Relaxed surfaces of Zr5AsS4 (Immm)

Miller indices refer to the conventional cell with roughly a = 3.7 Å, b = 5.3 Å, c = 18.7 Å. A slab's termination, or an adsorbate's site, needn't be the most stable one. Unless it was free, the lattice is the bulk crystal's, which may come from another functional.

A (105) slab (3 As, 12 S and 15 Zr atoms), relaxed in RPBE with the first 10 atoms held:
30
Lattice="5.312 0 0 -2.656 13.3123 0 0 0 20.5302" pbc="T T F"
Zr 2.656 2.548 10.162
Zr 0 5.256 10.208
S 2.656 5.282 10.234
S 0 2.655 10.269
As 0 7.975 10.265
Zr 2.656 7.975 10.265
Zr 0 10.695 10.322
S 2.656 10.669 10.296
S 0 13.296 10.261
Zr 0 0.09 10.368
As 0 10.668 7.127
S 2.656 2.555 7.294
S 0 5.34 7.41
S 2.656 7.875 7.45
S 0 0.035 7.553
Zr 0 8.054 7.761
Zr 0 2.739 7.886
Zr 2.656 5.113 7.865
Zr 2.656 10.571 7.901
Zr 0 13.253 7.886
Zr 0 2.698 12.645
Zr 2.656 5.38 12.629
Zr 0 13.211 12.644
Zr 2.656 10.838 12.665
Zr 0 7.897 12.769
S 2.656 2.603 12.977
S 2.656 8.076 13.08
S 0 10.611 13.12
S 0 0.083 13.236
As 0 5.283 13.403

A (105) slab with N added as an adsorbate (3 As, 1 N, 12 S and 15 Zr atoms), relaxed in RPBE with the first 20 atoms held:
31
Lattice="5.312 0 0 -2.656 13.3123 0 0 0 20.5302" pbc="T T F"
As 0 10.668 5.877
S 2.656 2.555 6.044
S 0 5.34 6.16
S 2.656 7.875 6.2
S 0 0.035 6.303
Zr 0 8.054 6.511
Zr 0 2.739 6.636
Zr 2.656 5.113 6.615
Zr 0 13.253 6.636
Zr 2.656 10.571 6.651
Zr 2.656 2.548 8.912
S 0 2.655 9.019
Zr 0 5.256 8.958
S 2.656 5.282 8.984
As 0 7.975 9.015
Zr 2.656 7.975 9.015
S 2.656 10.669 9.046
S 0 13.296 9.011
Zr 0 0.09 9.118
Zr 0 10.695 9.072
Zr -0.141 2.44 11.39
Zr 2.573 10.83 11.407
Zr 0.131 13.295 11.403
Zr 3.01 5.561 11.473
Zr -0.144 7.858 11.606
S 2.609 2.663 11.705
S 2.483 8.185 11.782
S -0.055 10.63 11.85
S -2.563 13.3 12.063
As 0.399 5.008 12.165
N -0.865 6.308 12.781

A (105) slab with N added as an adsorbate (3 As, 1 N, 12 S and 15 Zr atoms), relaxed in RPBE with the first 20 atoms held:
31
Lattice="5.312 0 0 -2.656 13.3123 0 0 0 20.5302" pbc="T T F"
As 0 10.668 5.877
S 2.656 2.555 6.044
S 0 5.34 6.16
S 2.656 7.875 6.2
S 0 0.035 6.303
Zr 0 8.054 6.511
Zr 0 2.739 6.636
Zr 2.656 5.113 6.615
Zr 0 13.253 6.636
Zr 2.656 10.571 6.651
Zr 2.656 2.548 8.912
S 0 2.655 9.019
Zr 0 5.256 8.958
S 2.656 5.282 8.984
As 0 7.975 9.015
Zr 2.656 7.975 9.015
S 2.656 10.669 9.046
S 0 13.296 9.011
Zr 0 0.09 9.118
Zr 0 10.695 9.072
Zr 0 2.685 11.391
Zr 2.671 5.323 11.382
Zr 0.01 7.796 11.521
Zr 3.009 10.81 11.501
Zr -0.244 13.159 11.473
S 2.637 2.563 11.723
S 2.696 8.023 11.822
S 0.346 10.417 11.836
S 5.08 0.076 11.875
As 0.012 5.223 12.188
N -0.709 11.496 12.742

A (105) slab (3 As, 12 S and 15 Zr atoms), relaxed in RPBE with the first 20 atoms held:
30
Lattice="5.312 0 0 -2.656 13.3123 0 0 0 20.5302" pbc="T T F"
As 0 10.668 5.877
S 2.656 2.555 6.044
S 0 5.34 6.16
S 2.656 7.875 6.2
S 0 0.035 6.303
Zr 0 8.054 6.511
Zr 0 2.739 6.636
Zr 2.656 5.113 6.615
Zr 0 13.253 6.636
Zr 2.656 10.571 6.651
Zr 2.656 2.548 8.912
S 0 2.655 9.019
Zr 0 5.256 8.958
S 2.656 5.282 8.984
As 0 7.975 9.015
Zr 2.656 7.975 9.015
S 2.656 10.669 9.046
S 0 13.296 9.011
Zr 0 0.09 9.118
Zr 0 10.695 9.072
Zr -0.031 2.714 11.399
Zr 2.652 5.348 11.381
Zr 2.569 10.832 11.413
Zr 0.075 13.199 11.395
Zr 0.031 7.898 11.521
S 2.639 2.596 11.731
S 2.671 8.065 11.818
S -0.055 10.606 11.876
S 0.048 0.086 11.962
As -0.002 5.289 12.163

A (010) slab (3 As, 12 S and 15 Zr atoms), relaxed in RPBE with the first 10 atoms held:
30
Lattice="3.7695 0 0 0 18.8052 0 0 0 20.312" pbc="T T F"
As 0 0 10.156
Zr 1.885 1.962 10.156
S 0 3.755 10.156
Zr 1.885 5.497 10.156
S 0 7.478 10.156
Zr 1.885 9.403 10.156
S 0 11.327 10.156
Zr 1.885 13.309 10.156
S 0 15.05 10.156
Zr 1.885 16.844 10.156
As 1.885 9.403 7.224
S 1.885 1.888 7.28
S 1.885 5.564 7.281
S 1.885 13.241 7.281
S 1.885 16.918 7.28
Zr 0 0 7.659
Zr 0 3.768 7.772
Zr 0 7.452 7.766
Zr 0 11.353 7.766
Zr 0 15.037 7.772
Zr 0 3.768 12.54
Zr 0 7.452 12.546
Zr 0 11.353 12.546
Zr 0 15.037 12.54
Zr 0 0 12.653
S 1.885 1.888 13.032
S 1.885 5.564 13.031
S 1.885 13.241 13.031
S 1.885 16.918 13.032
As 1.885 9.403 13.088

A (010) slab with N added as an adsorbate (6 As, 1 N, 24 S and 30 Zr atoms), relaxed in RPBE with the first 40 atoms held:
61
Lattice="7.539 0 0 0 18.8052 0 0 0 20.312" pbc="T T F"
S 1.885 1.888 6.03
S 5.654 1.888 6.03
S 1.885 5.564 6.031
S 5.654 5.564 6.031
As 1.885 9.403 5.974
As 5.654 9.403 5.974
S 1.885 13.241 6.031
S 5.654 13.241 6.031
S 1.885 16.918 6.03
S 5.654 16.918 6.03
Zr 0 0 6.409
Zr 3.77 0 6.409
Zr 0 3.768 6.522
Zr 3.77 3.768 6.522
Zr 0 7.452 6.516
Zr 3.77 7.452 6.516
Zr 0 11.353 6.516
Zr 3.77 11.353 6.516
Zr 0 15.037 6.522
Zr 3.77 15.037 6.522
As 0 0 8.906
As 3.77 0 8.906
Zr 1.885 1.962 8.906
Zr 5.654 1.962 8.906
S 0 3.755 8.906
S 3.77 3.755 8.906
Zr 1.885 5.497 8.906
Zr 5.654 5.497 8.906
S 0 7.478 8.906
S 3.77 7.478 8.906
Zr 1.885 9.403 8.906
Zr 5.654 9.403 8.906
S 0 11.327 8.906
S 3.77 11.327 8.906
Zr 1.885 13.309 8.906
Zr 5.654 13.309 8.906
S 0 15.05 8.906
S 3.77 15.05 8.906
Zr 1.885 16.844 8.906
Zr 5.654 16.844 8.906
Zr 0.228 4.162 11.345
Zr 3.513 4.246 11.33
Zr 0.121 7.401 11.335
Zr 3.652 7.478 11.336
Zr 3.652 11.327 11.336
Zr 0.121 11.404 11.335
Zr 0.228 14.643 11.345
Zr 3.513 14.559 11.33
Zr 0.886 0 11.437
Zr 5.201 0 11.568
S 5.539 2.554 11.566
S 5.539 16.251 11.566
S 2.016 2.197 11.693
S 5.65 5.727 11.66
S 5.65 13.078 11.66
S 2.016 16.608 11.693
As 1.851 9.403 11.809
As 5.67 9.403 11.757
N 6.841 0 12.527
S 1.862 5.821 12.609
S 1.862 12.984 12.609

A (010) slab with N added as an adsorbate (6 As, 1 N, 24 S and 30 Zr atoms), relaxed in RPBE with the first 40 atoms held:
61
Lattice="7.539 0 0 0 18.8052 0 0 0 20.312" pbc="T T F"
S 1.885 1.888 6.03
S 5.654 1.888 6.03
S 1.885 5.564 6.031
S 5.654 5.564 6.031
As 1.885 9.403 5.974
As 5.654 9.403 5.974
S 1.885 13.241 6.031
S 5.654 13.241 6.031
S 1.885 16.918 6.03
S 5.654 16.918 6.03
Zr 0 0 6.409
Zr 3.77 0 6.409
Zr 0 3.768 6.522
Zr 3.77 3.768 6.522
Zr 0 7.452 6.516
Zr 3.77 7.452 6.516
Zr 0 11.353 6.516
Zr 3.77 11.353 6.516
Zr 0 15.037 6.522
Zr 3.77 15.037 6.522
As 0 0 8.906
As 3.77 0 8.906
Zr 1.885 1.962 8.906
Zr 5.654 1.962 8.906
S 0 3.755 8.906
S 3.77 3.755 8.906
Zr 1.885 5.497 8.906
Zr 5.654 5.497 8.906
S 0 7.478 8.906
S 3.77 7.478 8.906
Zr 1.885 9.403 8.906
Zr 5.654 9.403 8.906
S 0 11.327 8.906
S 3.77 11.327 8.906
Zr 1.885 13.309 8.906
Zr 5.654 13.309 8.906
S 0 15.05 8.906
S 3.77 15.05 8.906
Zr 1.885 16.844 8.906
Zr 5.654 16.844 8.906
Zr 4.029 3.502 11.334
Zr 7.28 3.502 11.334
Zr 4.102 11.632 11.335
Zr 7.206 11.632 11.335
Zr 3.976 14.925 11.336
Zr 7.333 14.925 11.336
Zr 4.046 0.304 11.443
Zr 7.262 0.304 11.443
Zr 0.268 7.648 11.401
Zr 3.502 7.648 11.401
S 1.885 5.321 11.577
S 5.654 5.679 11.621
S 1.885 13.291 11.637
S 1.885 16.886 11.582
S 1.885 1.876 11.66
S 5.654 16.98 11.7
As 5.654 9.375 11.816
As 1.885 9.978 11.846
N 1.885 8.158 12.565
S 5.654 13.361 12.611
S 5.654 1.945 12.698

A (010) slab (6 As, 24 S and 30 Zr atoms), relaxed in RPBE with the first 40 atoms held:
60
Lattice="7.539 0 0 0 18.8052 0 0 0 20.312" pbc="T T F"
S 1.885 1.888 6.03
S 5.654 1.888 6.03
S 1.885 5.564 6.031
S 5.654 5.564 6.031
As 1.885 9.403 5.974
As 5.654 9.403 5.974
S 1.885 13.241 6.031
S 5.654 13.241 6.031
S 1.885 16.918 6.03
S 5.654 16.918 6.03
Zr 0 0 6.409
Zr 3.77 0 6.409
Zr 0 3.768 6.522
Zr 3.77 3.768 6.522
Zr 0 7.452 6.516
Zr 3.77 7.452 6.516
Zr 0 11.353 6.516
Zr 3.77 11.353 6.516
Zr 0 15.037 6.522
Zr 3.77 15.037 6.522
As 0 0 8.906
As 3.77 0 8.906
Zr 1.885 1.962 8.906
Zr 5.654 1.962 8.906
S 0 3.755 8.906
S 3.77 3.755 8.906
Zr 1.885 5.497 8.906
Zr 5.654 5.497 8.906
S 0 7.478 8.906
S 3.77 7.478 8.906
Zr 1.885 9.403 8.906
Zr 5.654 9.403 8.906
S 0 11.327 8.906
S 3.77 11.327 8.906
Zr 1.885 13.309 8.906
Zr 5.654 13.309 8.906
S 0 15.05 8.906
S 3.77 15.05 8.906
Zr 1.885 16.844 8.906
Zr 5.654 16.844 8.906
Zr 0.302 4.021 11.338
Zr 3.468 4.02 11.338
Zr 0.138 7.352 11.337
Zr 3.632 7.351 11.337
Zr 0.138 11.453 11.337
Zr 3.632 11.454 11.337
Zr 0.302 14.784 11.338
Zr 3.468 14.785 11.338
Zr 4.081 0 11.402
Zr 7.226 0 11.402
S 5.654 5.555 11.644
S 5.654 13.25 11.644
S 1.885 1.832 11.668
S 5.654 2.091 11.698
As 5.655 9.403 11.743
S 5.654 16.714 11.698
S 1.885 16.973 11.668
As 1.886 9.403 11.772
S 1.885 5.696 12.579
S 1.885 13.109 12.579
